Relaxed point defects in CaSbCs (P4/nmm)

Each is one defect in a periodic cell, named by the atoms that it adds and removes. Nearby atoms may have rearranged, and its site needn't be the most stable one. Unless it was free, the lattice is the bulk crystal's, which may come from another functional.

One Sb vacancy (Ca16Cs16Sb15, charge +3), relaxed in r2SCAN+rVV10:
47
Lattice="0 10.8159 -8.736 10.8159 0 -8.736 -10.8159 0 -8.736" pbc="T T T"
Cs -1.539 9.279 -22.943
Cs 1.355 6.885 -20.723
Sb -1.342 4.043 -19.096
Sb -6.774 9.477 -19.098
Sb -1.351 9.466 -19.098
Sb 4.052 9.465 -19.096
Ca 1.355 4.319 -17.698
Ca -4.093 4.078 -17.444
Ca -6.739 6.726 -17.445
Ca -1.375 6.793 -17.445
Ca 4.074 6.789 -17.444
Ca -4.024 9.443 -17.444
Ca 1.349 9.445 -17.448
Ca 6.729 9.445 -17.444
Sb 1.348 6.712 -15.807
Sb -4.057 6.76 -15.802
Sb 6.759 6.761 -15.803
Cs -6.785 4.032 -14.246
Cs -1.539 4.24 -14.212
Cs 4.239 4.242 -14.206
Cs -6.58 9.279 -14.213
Cs -1.33 9.487 -14.246
Cs 4.032 9.485 -14.244
Cs 6.631 1.345 -11.988
Cs -3.932 1.355 -11.987
Cs 1.347 6.631 -11.989
Cs -4.058 6.76 -11.902
Cs 6.759 6.759 -11.88
Cs 1.35 1.353 -11.814
Sb -6.771 4.047 -10.365
Sb -1.352 4.054 -10.359
Sb 4.051 4.054 -10.362
Sb -1.346 9.472 -10.366
Ca 9.199 1.345 -8.962
Ca -6.499 1.357 -8.962
Ca 1.344 9.202 -8.964
Ca -1.372 1.351 -8.711
Ca 4.071 1.352 -8.712
Ca -4.029 4.076 -8.708
Ca 1.351 4.074 -8.71
Ca -1.374 6.731 -8.709
Sb -4.106 1.349 -7.071
Sb 1.349 1.351 -7.14
Sb 6.805 1.355 -7.07
Sb 1.352 6.808 -7.072
Cs -1.335 4.036 -5.508
Cs 1.35 1.351 -3.343

One Ca vacancy (Ca15Cs16Sb16, charge -2), relaxed in r2SCAN+rVV10:
47
Lattice="0 10.8159 -8.736 10.8159 0 -8.736 -10.8159 0 -8.736" pbc="T T T"
Cs -1.378 9.475 -22.984
Cs 1.363 6.785 -20.696
Sb -6.761 9.3 -19.242
Sb -1.323 4.048 -19.084
Sb -1.381 9.474 -19.083
Sb 4.053 9.502 -19.147
Ca 1.464 3.944 -17.473
Ca -4.052 4.057 -17.473
Ca -1.354 6.76 -17.473
Ca 4.056 6.774 -17.518
Ca 1.349 9.464 -17.473
Ca 6.758 9.465 -17.472
Ca -9.351 9.575 -17.473
Ca -4.17 9.577 -17.473
Ca -1.368 1.355 -17.428
Sb 1.361 6.733 -15.865
Sb 6.752 6.734 -15.863
Sb -4.068 6.788 -15.864
Sb 1.184 1.352 -15.707
Cs 4.055 3.779 -14.418
Cs -6.762 9.746 -14.418
Cs -1.379 4.047 -14.252
Cs -6.763 4.128 -14.328
Cs 4.055 9.396 -14.329
Cs -1.328 9.477 -14.251
Cs 1.363 6.734 -11.959
Cs 6.748 6.736 -11.959
Cs -4.067 6.787 -11.961
Cs 1.282 1.353 -11.88
Cs 6.83 1.351 -11.879
Cs -4.337 1.352 -11.793
Sb -6.76 4.223 -10.506
Sb 4.056 4.019 -10.406
Sb -1.382 4.048 -10.349
Sb -1.325 9.474 -10.344
Ca 4.052 6.751 -8.782
Ca -1.34 1.354 -8.693
Ca 4.056 1.351 -8.736
Ca -4.169 3.945 -8.738
Ca 1.348 4.059 -8.737
Ca -1.351 6.759 -8.738
Sb 1.388 1.353 -7.065
Sb 6.72 1.354 -7.062
Sb 1.359 6.788 -7.125
Sb -3.891 1.354 -6.97
Cs -1.329 4.049 -5.513
Cs 1.632 1.352 -3.057

One interstitial Sb atom (Ca16Cs16Sb17, charge +1), relaxed in r2SCAN+rVV10:
49
Lattice="0 10.8159 -8.736 10.8159 0 -8.736 -10.8159 0 -8.736" pbc="T T T"
Cs -1.358 9.488 -22.957
Cs 0.971 6.767 -20.595
Sb -6.772 9.428 -19.293
Sb -1.347 4.071 -19.067
Sb -1.507 9.493 -19.015
Sb 4.048 9.567 -18.927
Ca 1.399 4.25 -17.56
Ca -1.311 1.374 -17.494
Ca -4.054 4.065 -17.452
Ca 1.278 9.514 -17.458
Ca -1.42 6.803 -17.397
Ca 4.039 6.882 -17.421
Ca 6.81 9.52 -17.448
Ca -9.253 9.505 -17.327
Ca -4.294 9.503 -17.321
Sb 1.564 1.574 -15.908
Sb -4.073 6.744 -15.776
Sb 1.31 6.826 -15.804
Sb 6.772 6.828 -15.809
Cs 4.038 9.51 -14.354
Cs -6.777 3.943 -14.305
Cs -1.312 4.105 -14.22
Cs 4.045 4.269 -14.2
Cs -1.367 9.488 -14.225
Cs -6.776 7.961 -13.535
Cs -3.96 1.338 -11.997
Cs 1.561 1.327 -11.957
Cs 6.547 1.328 -11.959
Cs 1.368 6.807 -11.907
Cs 6.722 6.804 -11.911
Cs -3.711 6.789 -11.847
Sb -6.776 4.294 -10.53
Sb -1.386 4.072 -10.322
Sb 4.046 4.062 -10.315
Sb -1.225 9.502 -10.278
Ca -6.773 1.446 -9.262
Ca -1.42 1.37 -8.767
Ca -4.134 4.252 -8.829
Ca 1.325 4.066 -8.724
Ca -1.312 6.806 -8.665
Ca 4.045 6.766 -8.736
Ca 4.044 1.408 -8.602
Sb -4.292 1.575 -7.172
Sb 1.234 1.385 -7.084
Sb 6.849 1.386 -7.074
Sb 1.343 6.747 -7.047
Sb -6.768 0.382 -6.237
Cs -1.427 4.103 -5.513
Cs 1.224 1.346 -3.265

One interstitial Sb atom (Ca16Cs16Sb17, charge +3), loosely relaxed in r2SCAN+rVV10:
49
Lattice="0 10.8159 -8.736 10.8159 0 -8.736 -10.8159 0 -8.736" pbc="T T T"
Cs -1.295 9.445 -23.05
Cs 1.335 6.854 -20.65
Sb -1.352 4.069 -19.123
Sb 4.048 9.424 -19.078
Sb -1.381 9.488 -19.095
Ca -4.138 9.267 -17.62
Ca 1.231 4.149 -17.478
Ca 1.324 9.477 -17.473
Ca 6.769 9.475 -17.466
Ca -4.041 4.042 -17.439
Ca -1.385 6.779 -17.427
Ca 4.049 6.808 -17.353
Sb 1.714 1.317 -16.074
Sb 4.06 3.082 -15.986
Sb -4.069 6.753 -15.777
Sb 1.298 6.777 -15.819
Sb 6.794 6.759 -15.821
Cs 4.039 9.637 -14.37
Cs -1.399 4.105 -14.256
Cs -1.423 9.453 -14.255
Cs -6.764 4.005 -14.219
Cs -6.757 9.398 -14.25
Cs 4.045 5.646 -13.463
Cs -3.789 1.297 -12.053
Cs 1.513 1.43 -12.016
Cs 6.588 1.437 -12.004
Cs 0.908 6.791 -11.92
Cs 7.18 6.776 -11.942
Cs -4.062 6.851 -11.903
Sb 4.057 9.013 -10.673
Sb -1.354 4.061 -10.394
Sb -1.326 9.494 -10.316
Sb 4.054 3.92 -10.229
Sb -6.773 3.964 -10.161
Ca -6.759 0.929 -9.518
Ca 1.438 9.27 -8.875
Ca -1.358 1.373 -8.813
Ca 9.462 1.382 -8.796
Ca -3.947 4.142 -8.768
Ca 1.33 4.038 -8.705
Ca 4.052 6.593 -8.687
Ca -1.331 6.767 -8.69
Ca 4.05 1.28 -8.635
Sb -4.405 1.311 -7.351
Sb 1.252 1.343 -7.089
Sb 6.845 1.345 -7.087
Sb 1.355 6.749 -7.045
Cs -1.34 4.084 -5.525
Cs 1.077 1.325 -3.305

One interstitial Sb atom (Ca16Cs16Sb17, charge -1), relaxed in r2SCAN+rVV10:
49
Lattice="0 10.8159 -8.736 10.8159 0 -8.736 -10.8159 0 -8.736" pbc="T T T"
Cs -1.372 9.594 -22.954
Cs 1.003 6.676 -20.562
Sb -1.43 4.122 -19.096
Sb -1.45 9.427 -19.052
Sb -6.788 9.522 -19.132
Sb 4.021 9.487 -18.896
Ca -6.794 6.816 -17.478
Ca 1.275 4.116 -17.443
Ca -1.448 6.784 -17.357
Ca 3.986 6.787 -17.395
Ca -9.427 9.521 -17.359
Ca 1.273 9.477 -17.411
Ca 6.75 9.487 -17.401
Ca -4.218 9.547 -17.194
Sb 1.178 1.457 -15.906
Sb -4.121 6.676 -15.792
Sb 1.278 6.791 -15.772
Sb 6.751 6.808 -15.795
Cs -1.376 4.008 -14.253
Cs 4.225 4.016 -14.289
Cs 3.995 9.483 -14.286
Cs -1.589 9.761 -14.273
Cs -6.795 3.992 -14.248
Cs -6.96 8.163 -13.649
Cs 1.936 1.239 -12.222
Cs -3.813 6.959 -11.963
Cs -4.155 1.322 -11.855
Cs 1.336 6.853 -11.941
Cs 6.714 6.866 -11.882
Cs 6.788 1.422 -11.658
Sb -6.869 4.134 -10.39
Sb 4.033 4.102 -10.366
Sb -1.337 4.179 -10.447
Sb -1.336 9.502 -10.324
Ca -1.2 1.4 -9.01
Ca -4.102 4.313 -8.978
Ca 9.377 1.406 -8.764
Ca 1.334 4.09 -8.779
Ca 3.998 1.4 -8.663
Ca 6.708 4.061 -8.715
Ca -1.355 6.823 -8.698
Ca -6.798 1.361 -8.547
Sb -3.741 1.777 -7.394
Sb 1.296 1.407 -7.073
Sb 1.292 6.736 -7.084
Sb 6.71 1.374 -7.046
Sb -5.509 0.183 -5.942
Cs -1.347 4.116 -5.537
Cs 1.35 1.365 -3.126

One interstitial Sb atom (Ca16Cs16Sb17, charge -3), relaxed in r2SCAN+rVV10:
49
Lattice="0 10.8159 -8.736 10.8159 0 -8.736 -10.8159 0 -8.736" pbc="T T T"
Cs -1.487 9.479 -23.08
Cs 1.368 6.624 -20.601
Sb -1.358 4.152 -19.186
Sb -1.343 9.363 -19.187
Sb 4.056 9.034 -18.923
Sb -6.763 9.614 -18.896
Ca -1.351 6.758 -17.469
Ca 1.395 9.403 -17.527
Ca 6.719 9.401 -17.532
Ca 1.293 4.014 -17.415
Ca -9.525 9.506 -17.417
Ca -3.996 9.503 -17.418
Ca 4.058 6.552 -17.238
Ca -6.763 6.968 -17.235
Sb 0.923 1.352 -16.02
Sb -3.961 6.768 -15.758
Sb 1.257 6.75 -15.758
Sb 6.857 6.752 -15.76
Cs -6.766 3.86 -14.466
Cs 4.059 9.66 -14.465
Cs -1.214 9.482 -14.35
Cs -1.488 4.033 -14.347
Cs 4.052 4.752 -13.83
Cs -6.761 8.779 -13.836
Sb 4.067 1.358 -13.103
Cs 0.673 1.349 -12.37
Cs 7.462 1.347 -12.38
Cs -4.076 6.623 -11.862
Cs 1.372 6.897 -11.859
Cs 6.749 6.889 -11.866
Cs -4.252 1.346 -11.746
Sb -1.343 4.151 -10.452
Sb -1.36 9.368 -10.449
Sb -6.758 3.904 -10.16
Sb 4.054 4.485 -10.182
Ca 4.066 1.353 -9.929
Ca -1.144 1.349 -8.977
Ca 9.257 1.353 -8.972
Ca 1.392 4.115 -8.792
Ca 6.718 4.119 -8.792
Ca -3.995 4.013 -8.683
Ca -1.352 6.759 -8.74
Ca -6.758 1.354 -7.539
Sb -3.625 1.35 -7.292
Sb 1.5 1.349 -7.313
Sb 6.602 1.353 -7.325
Sb 1.253 6.767 -7.022
Cs -1.22 4.043 -5.609
Cs 1.548 1.355 -3.009

One interstitial Sb atom (Ca16Cs16Sb17, charge +2, atomic moments summing to 0.4 μB), relaxed in r2SCAN+rVV10:
49
Lattice="0 10.8159 -8.736 10.8159 0 -8.736 -10.8159 0 -8.736" pbc="T T T"
Cs -1.373 9.476 -22.953
Cs 0.939 6.788 -20.597
Sb -6.776 9.449 -19.194
Sb -1.346 4.068 -19.061
Sb -1.49 9.504 -19.016
Sb 4.043 9.589 -18.953
Ca 1.406 4.264 -17.576
Ca -1.337 1.382 -17.489
Ca -4.056 4.071 -17.446
Ca -6.769 6.748 -17.437
Ca -1.403 6.799 -17.391
Ca 4.043 6.901 -17.432
Ca -9.34 9.473 -17.359
Ca -4.211 9.469 -17.359
Ca 1.286 9.513 -17.444
Ca 6.799 9.518 -17.441
Sb 1.606 1.55 -15.91
Sb -4.061 6.754 -15.778
Sb 1.327 6.822 -15.796
Sb 6.759 6.825 -15.798
Cs -6.776 3.924 -14.315
Cs 4.041 9.515 -14.306
Cs -1.314 4.118 -14.222
Cs 4.044 4.28 -14.197
Cs -1.354 9.476 -14.22
Cs -6.771 7.859 -13.484
Cs -3.918 1.369 -12.01
Cs 1.511 1.333 -11.935
Cs 6.582 1.339 -11.937
Cs -3.666 6.796 -11.856
Cs 1.36 6.787 -11.896
Cs 6.73 6.779 -11.902
Sb -6.777 4.338 -10.562
Sb -1.388 4.069 -10.306
Sb 4.046 4.073 -10.32
Sb -1.246 9.514 -10.28
Ca -6.776 1.526 -9.326
Ca -1.394 1.376 -8.757
Ca -4.144 4.269 -8.842
Ca 1.331 4.07 -8.714
Ca -1.328 6.806 -8.655
Ca 4.043 1.422 -8.61
Sb -4.337 1.553 -7.177
Sb 1.243 1.383 -7.08
Sb 6.84 1.386 -7.075
Sb 1.336 6.757 -7.047
Sb -6.77 0.272 -6.351
Cs -1.417 4.114 -5.514
Cs 1.182 1.375 -3.275

One interstitial Sb atom (Ca16Cs16Sb17, charge -2, atomic moments summing to 0.2 μB), relaxed in r2SCAN+rVV10:
49
Lattice="0 10.8159 -8.736 10.8159 0 -8.736 -10.8159 0 -8.736" pbc="T T T"
Cs -1.445 9.068 -22.782
Cs 1.396 6.607 -20.561
Sb -1.33 4.098 -19.187
Sb -6.662 9.416 -19.196
Sb -1.267 9.392 -19.005
Sb 4.081 9.396 -19.002
Ca -4.004 4.063 -17.469
Ca -3.995 9.446 -17.459
Ca 6.815 9.462 -17.463
Ca -1.252 6.67 -17.431
Ca 4.07 6.677 -17.439
Ca -6.746 6.843 -17.444
Ca 1.406 9.396 -17.382
Ca 1.428 3.55 -17.174
Ca -9.395 9.971 -17.178
Sb 1.41 6.652 -15.774
Sb -4.003 6.755 -15.827
Sb 6.818 6.765 -15.828
Sb 0.031 1.348 -15.156
Sb 2.857 1.353 -15.147
Cs -6.686 4.024 -14.302
Cs -1.325 9.51 -14.295
Cs 4.133 9.504 -14.304
Cs -1.461 4.44 -14.066
Cs 4.242 4.488 -14.044
Cs -6.588 9.017 -14.05
Cs 6.374 1.344 -12.125
Cs -3.638 1.351 -12.089
Cs -3.987 6.767 -11.858
Cs 6.833 6.76 -11.865
Cs 1.402 6.905 -11.834
Cs 1.422 1.354 -11.709
Sb -6.667 4.104 -10.462
Sb -1.32 9.425 -10.45
Sb -1.27 4.13 -10.278
Sb 4.078 4.12 -10.263
Ca -6.509 1.352 -9.031
Ca 9.334 1.354 -9.01
Ca 4.064 1.349 -8.759
Ca -1.239 1.354 -8.779
Ca -3.996 4.071 -8.726
Ca -1.25 6.848 -8.699
Ca 1.4 4.12 -8.648
Sb -3.888 1.353 -7.183
Sb 6.716 1.355 -7.152
Sb 1.409 1.351 -7.11
Sb 1.408 6.864 -7.044
Cs -1.325 4.01 -5.558
Cs 1.4 1.355 -3.276

One interstitial Ca atom (Ca17Cs16Sb16, charge +2), loosely relaxed in r2SCAN+rVV10:
49
Lattice="0 10.8159 -8.736 10.8159 0 -8.736 -10.8159 0 -8.736" pbc="T T T"
Cs -1.238 9.512 -23.011
Cs 1.365 6.767 -20.72
Sb -6.765 9.191 -19.319
Sb -1.408 3.995 -19.164
Sb 4.046 9.45 -19.142
Sb -1.304 9.41 -19.044
Ca 1.256 4.008 -17.692
Ca 4.057 6.766 -17.595
Ca -4.084 9.36 -17.547
Ca -1.32 6.683 -17.395
Ca 1.384 9.398 -17.439
Ca 6.719 9.401 -17.448
Sb 1.55 1.37 -15.99
Sb 1.468 6.547 -15.84
Sb 6.649 6.571 -15.836
Sb -4.046 6.729 -15.832
Ca 4.027 3.507 -15.637
Cs 4.05 9.779 -14.366
Cs -1.293 3.931 -14.318
Cs -6.77 9.453 -14.297
Cs -1.505 9.539 -14.298
Cs -6.783 4.016 -14.232
Cs 4.053 6.264 -13.175
Cs -3.915 1.282 -12.01
Cs 1.466 1.375 -11.995
Cs 6.638 1.383 -11.993
Cs -4.085 6.763 -11.99
Cs 0.72 6.781 -11.966
Cs 7.368 6.772 -11.94
Sb -1.315 3.998 -10.432
Sb 4.052 3.953 -10.356
Sb -6.766 3.983 -10.324
Sb -1.414 9.416 -10.33
Ca -6.765 1.085 -9.193
Ca -3.977 4.017 -8.934
Ca -1.367 1.317 -8.771
Ca 9.465 1.309 -8.767
Ca 1.361 9.359 -8.816
Ca 4.048 1.3 -8.723
Ca 1.346 4.015 -8.744
Ca 6.751 4.016 -8.729
Ca 4.051 6.644 -8.728
Ca -1.396 6.693 -8.675
Sb -4.276 1.375 -7.243
Sb 1.301 1.31 -7.111
Sb 6.797 1.307 -7.106
Sb 1.326 6.729 -7.104
Cs -1.423 3.945 -5.579
Cs 1.182 1.262 -3.285

One interstitial Ca atom (Ca17Cs16Sb16, charge +1, atomic moments summing to 0.2 μB), relaxed in r2SCAN+rVV10:
49
Lattice="0 10.8159 -8.736 10.8159 0 -8.736 -10.8159 0 -8.736" pbc="T T T"
Cs -1.235 9.512 -23.047
Cs 1.391 6.755 -20.706
Sb -6.766 9.195 -19.342
Sb -1.354 4.015 -19.139
Sb -1.311 9.419 -19.124
Sb 4.047 9.427 -19.109
Ca 1.321 4.039 -17.583
Ca -4.079 9.336 -17.602
Ca 4.047 6.722 -17.48
Ca 1.362 9.427 -17.478
Ca 6.734 9.424 -17.477
Ca -1.332 6.716 -17.432
Sb 1.506 1.283 -16.037
Sb -4.042 6.739 -15.83
Sb 1.362 6.682 -15.832
Sb 6.728 6.674 -15.832
Ca 4.057 3.101 -15.277
Cs 4.051 9.765 -14.381
Cs -1.292 3.948 -14.323
Cs -6.77 4.031 -14.281
Cs -6.768 9.44 -14.291
Cs -1.476 9.509 -14.325
Cs 4.037 6.231 -13.218
Cs -3.91 1.309 -12.02
Cs 6.58 1.445 -12.005
Cs 1.529 1.451 -12.015
Cs 0.741 6.744 -11.964
Cs 7.339 6.732 -11.959
Cs -4.116 6.758 -11.972
Sb -6.768 4.008 -10.382
Sb -1.361 4.015 -10.407
Sb -1.412 9.424 -10.388
Sb 4.049 3.976 -10.261
Ca -6.769 1.116 -9.241
Ca -4.037 4.038 -8.856
Ca 1.358 9.338 -8.866
Ca -1.369 1.306 -8.813
Ca 9.469 1.306 -8.807
Ca 4.048 1.307 -8.708
Ca 1.331 4.032 -8.727
Ca 6.766 4.031 -8.726
Ca -1.391 6.718 -8.695
Ca 4.047 6.665 -8.712
Sb -4.221 1.282 -7.306
Sb 1.286 1.324 -7.12
Sb 6.812 1.32 -7.118
Sb 1.318 6.742 -7.094
Cs -1.439 3.947 -5.586
Cs 1.185 1.313 -3.29

Sb in place of one Cs atom (Ca16Cs15Sb17, charge +2), relaxed in r2SCAN+rVV10:
48
Lattice="0 10.8159 -8.736 10.8159 0 -8.736 -10.8159 0 -8.736" pbc="T T T"
Cs -1.066 9.799 -22.86
Cs 1.369 6.709 -20.679
Sb -1.427 4.032 -19.204
Sb -6.77 9.413 -19.236
Sb -1.445 9.415 -19.093
Sb 4.164 9.397 -19.093
Ca 1.358 9.365 -17.741
Ca 1.354 4.068 -17.641
Ca -1.387 6.697 -17.513
Ca 4.103 6.694 -17.499
Ca -4.145 9.404 -17.464
Ca 6.854 9.396 -17.463
Ca -6.842 6.858 -17.424
Sb 1.353 1.41 -16.044
Sb -4.123 6.654 -15.936
Sb 1.355 6.746 -15.949
Sb 6.825 6.666 -15.887
Cs -1.373 9.308 -14.392
Cs 4.098 9.3 -14.378
Cs -1.176 3.891 -14.28
Cs 3.874 3.887 -14.262
Cs -6.538 4.052 -14.244
Cs -7.056 9.805 -14.134
Cs -4.115 6.857 -12.071
Cs -4.037 1.232 -12.004
Cs 6.764 1.206 -12.015
Cs 1.344 6.734 -12.041
Cs 6.816 6.856 -12.007
Sb -6.676 4.037 -10.468
Sb -1.344 9.408 -10.511
Sb 1.348 2.079 -10.443
Sb -1.02 3.948 -10.286
Sb 3.705 3.943 -10.287
Ca -6.758 1.331 -8.868
Ca 9.466 1.325 -8.87
Ca 1.348 9.537 -8.874
Ca -4.051 3.988 -8.754
Ca 6.756 3.977 -8.775
Ca -1.5 1.214 -8.729
Ca 4.202 1.202 -8.743
Ca -1.283 6.857 -8.687
Ca 1.343 4.328 -8.194
Sb 1.355 1.336 -7.429
Sb -4.119 1.324 -7.112
Sb 6.816 1.318 -7.121
Sb 1.345 7.028 -6.961
Cs -1.572 4.076 -5.497
Cs 1.357 1.346 -3.348

Sb in place of one Cs atom (Ca16Cs15Sb17, charge -2, atomic moments summing to 0.8 μB), relaxed in r2SCAN+rVV10:
48
Lattice="0 10.8159 -8.736 10.8159 0 -8.736 -10.8159 0 -8.736" pbc="T T T"
Cs -1.003 9.812 -22.842
Cs 1.362 6.777 -20.7
Sb -1.374 4.073 -19.172
Sb -6.732 9.442 -19.172
Sb -1.459 9.344 -19.085
Sb 4.176 9.333 -19.086
Ca 1.355 9.633 -17.694
Ca 1.356 4.09 -17.576
Ca -4.026 4.068 -17.417
Ca -1.365 6.72 -17.411
Ca 4.079 6.72 -17.406
Ca -6.744 6.793 -17.413
Ca -4.084 9.447 -17.413
Ca 6.791 9.442 -17.408
Sb 1.355 1.35 -16.141
Sb 1.355 6.787 -15.879
Sb -4.055 6.757 -15.789
Sb 6.762 6.757 -15.756
Cs -6.806 4 -14.351
Cs -1.303 9.51 -14.347
Cs 4.018 9.508 -14.34
Cs -0.993 3.694 -14.11
Cs 3.713 3.709 -14.109
Cs -7.118 9.82 -14.108
Cs 6.744 1.341 -11.965
Cs -4.028 1.355 -11.967
Cs 1.349 6.737 -11.963
Cs -4.055 6.756 -11.993
Cs 6.762 6.759 -11.937
Sb 1.318 1.345 -11.298
Sb -6.729 4.078 -10.436
Sb 4.167 4.172 -10.351
Sb -1.379 9.433 -10.436
Sb -1.472 4.178 -10.347
Ca 3.863 1.348 -8.986
Ca -1.168 1.351 -8.967
Ca 1.35 3.882 -8.959
Ca 9.424 1.346 -8.836
Ca -6.717 1.352 -8.838
Ca 1.352 9.424 -8.84
Ca -4.087 4.073 -8.671
Ca -1.37 6.794 -8.668
Sb 6.722 1.35 -7.15
Sb -4.019 1.35 -7.145
Sb 1.352 6.727 -7.142
Sb 1.353 1.351 -6.93
Cs -1.312 4.014 -5.601
Cs 1.353 1.349 -3.095

Sb in place of one Cs atom (Ca16Cs15Sb17, charge -4), loosely relaxed in r2SCAN+rVV10:
48
Lattice="0 10.8159 -8.736 10.8159 0 -8.736 -10.8159 0 -8.736" pbc="T T T"
Cs -0.882 9.935 -22.646
Cs 1.365 6.734 -20.692
Sb -1.355 4.056 -19.178
Sb -6.756 9.457 -19.178
Sb -1.607 9.206 -19.007
Sb 4.32 9.2 -19.018
Ca 1.355 9.711 -18.025
Ca 1.353 4.099 -17.545
Ca -3.979 4.078 -17.338
Ca -1.378 6.682 -17.339
Ca 4.095 6.687 -17.332
Ca -6.733 6.831 -17.339
Ca -4.129 9.434 -17.338
Ca 6.832 9.424 -17.331
Sb 1.354 1.351 -16.173
Sb 1.355 6.784 -15.865
Sb -4.056 6.755 -15.7
Sb 6.762 6.757 -15.661
Cs -6.862 3.949 -14.464
Cs -1.249 9.565 -14.463
Cs 3.96 9.56 -14.454
Cs -0.87 3.57 -13.907
Cs 3.587 3.582 -13.91
Cs -7.24 9.944 -13.904
Cs 6.786 1.337 -11.954
Cs -4.079 1.357 -11.952
Cs 1.344 6.78 -11.956
Cs -4.056 6.758 -11.945
Cs 6.76 6.757 -11.901
Sb 1.351 1.349 -11.441
Sb -6.753 4.062 -10.44
Sb -1.36 9.454 -10.44
Sb -1.613 4.317 -10.28
Sb 4.314 4.309 -10.27
Ca 3.799 1.348 -9.294
Ca -1.099 1.351 -9.291
Ca 1.351 3.803 -9.289
Ca 9.422 1.348 -8.809
Ca -6.714 1.35 -8.81
Ca 1.351 9.416 -8.808
Ca -4.128 4.09 -8.596
Ca -1.388 6.831 -8.596
Sb 1.35 1.35 -7.109
Sb 6.738 1.347 -7.129
Sb -4.03 1.352 -7.128
Sb 1.351 6.729 -7.129
Cs -1.257 3.958 -5.716
Cs 1.353 1.349 -3.157

Sb in place of one Cs atom (Ca16Cs15Sb17, charge +1, atomic moments summing to 0.4 μB), loosely relaxed in r2SCAN+rVV10:
48
Lattice="0 10.8159 -8.736 10.8159 0 -8.736 -10.8159 0 -8.736" pbc="T T T"
Cs -1.061 9.784 -22.855
Cs 1.363 6.701 -20.673
Sb -1.41 4.029 -19.204
Sb -6.77 9.413 -19.223
Sb -1.469 9.391 -19.087
Sb 4.189 9.372 -19.091
Ca 1.357 9.417 -17.763
Ca 1.355 4.065 -17.625
Ca -1.384 6.697 -17.503
Ca 4.099 6.692 -17.495
Ca -4.14 9.399 -17.452
Ca -6.813 6.831 -17.425
Ca 6.85 9.392 -17.449
Sb 1.353 1.396 -16.044
Sb 1.358 6.759 -15.952
Sb -4.1 6.667 -15.893
Sb 6.803 6.672 -15.852
Cs -1.341 9.344 -14.395
Cs 4.062 9.331 -14.377
Cs -1.173 3.88 -14.268
Cs 3.874 3.876 -14.252
Cs -6.585 4.044 -14.27
Cs -7.052 9.785 -14.129
Cs -4.041 1.242 -11.999
Cs 6.756 1.224 -12.002
Cs 1.346 6.716 -12.027
Cs -4.07 6.81 -12.035
Cs 6.773 6.81 -11.987
Sb 1.359 2.181 -10.457
Sb -6.697 4.032 -10.471
Sb -1.344 9.41 -10.497
Sb -1.179 4.022 -10.337
Sb 3.865 4.006 -10.319
Ca -6.757 1.329 -8.862
Ca 9.463 1.321 -8.862
Ca 1.348 9.509 -8.858
Ca -1.462 1.244 -8.776
Ca 4.169 1.221 -8.772
Ca -4.056 4.006 -8.763
Ca 6.762 3.994 -8.771
Ca -1.31 6.831 -8.689
Ca 1.339 4.285 -8.326
Sb 1.35 1.308 -7.338
Sb -4.099 1.326 -7.127
Sb 6.802 1.318 -7.126
Sb 1.347 6.972 -6.978
Cs -1.532 4.058 -5.522
Cs 1.354 1.345 -3.332

Sb in place of one Cs atom (Ca16Cs15Sb17, charge -1, atomic moments summing to 0.4 μB), loosely relaxed in r2SCAN+rVV10:
48
Lattice="0 10.8159 -8.736 10.8159 0 -8.736 -10.8159 0 -8.736" pbc="T T T"
Cs -1.261 9.555 -23.122
Cs 1.356 6.892 -20.705
Sb -1.34 4.113 -19.167
Sb -6.701 9.47 -19.165
Sb -1.475 9.341 -19.093
Sb 4.152 9.406 -19.073
Ca 1.393 4.103 -17.57
Ca -4.02 4.082 -17.459
Ca -6.732 6.788 -17.457
Ca 6.805 9.469 -17.451
Ca 1.398 9.591 -17.534
Ca -1.311 6.695 -17.367
Ca 4.101 6.758 -17.442
Ca -4.12 9.5 -17.364
Sb 1.385 1.381 -16.064
Sb 1.392 6.798 -15.854
Sb -4.023 6.787 -15.829
Sb 6.786 6.779 -15.792
Cs -6.756 4.057 -14.319
Cs -1.306 9.5 -14.286
Cs 4.087 9.531 -14.317
Cs 3.905 3.901 -14.217
Cs -1.041 3.674 -14.104
Cs -7.138 9.775 -14.103
Cs -3.919 1.348 -11.968
Cs 6.777 1.364 -11.963
Cs 6.732 6.732 -11.967
Cs -4.041 6.77 -11.989
Cs 1.374 6.769 -11.961
Sb 0.39 0.416 -11.387
Sb -6.707 4.107 -10.441
Sb 4.131 4.124 -10.384
Sb -1.343 9.468 -10.417
Sb -1.407 4.143 -10.334
Ca 3.998 1.368 -8.875
Ca 1.375 3.99 -8.875
Ca -6.711 1.39 -8.835
Ca -1.229 1.394 -8.783
Ca 9.471 1.387 -8.828
Ca 1.39 9.466 -8.826
Ca -4.058 4.095 -8.707
Ca -1.34 6.8 -8.716
Sb 6.761 1.373 -7.155
Sb 1.376 6.756 -7.152
Sb -4.018 1.388 -7.115
Sb 1.396 1.392 -6.981
Cs -1.283 4.088 -5.579
Cs 1.385 1.383 -3.153
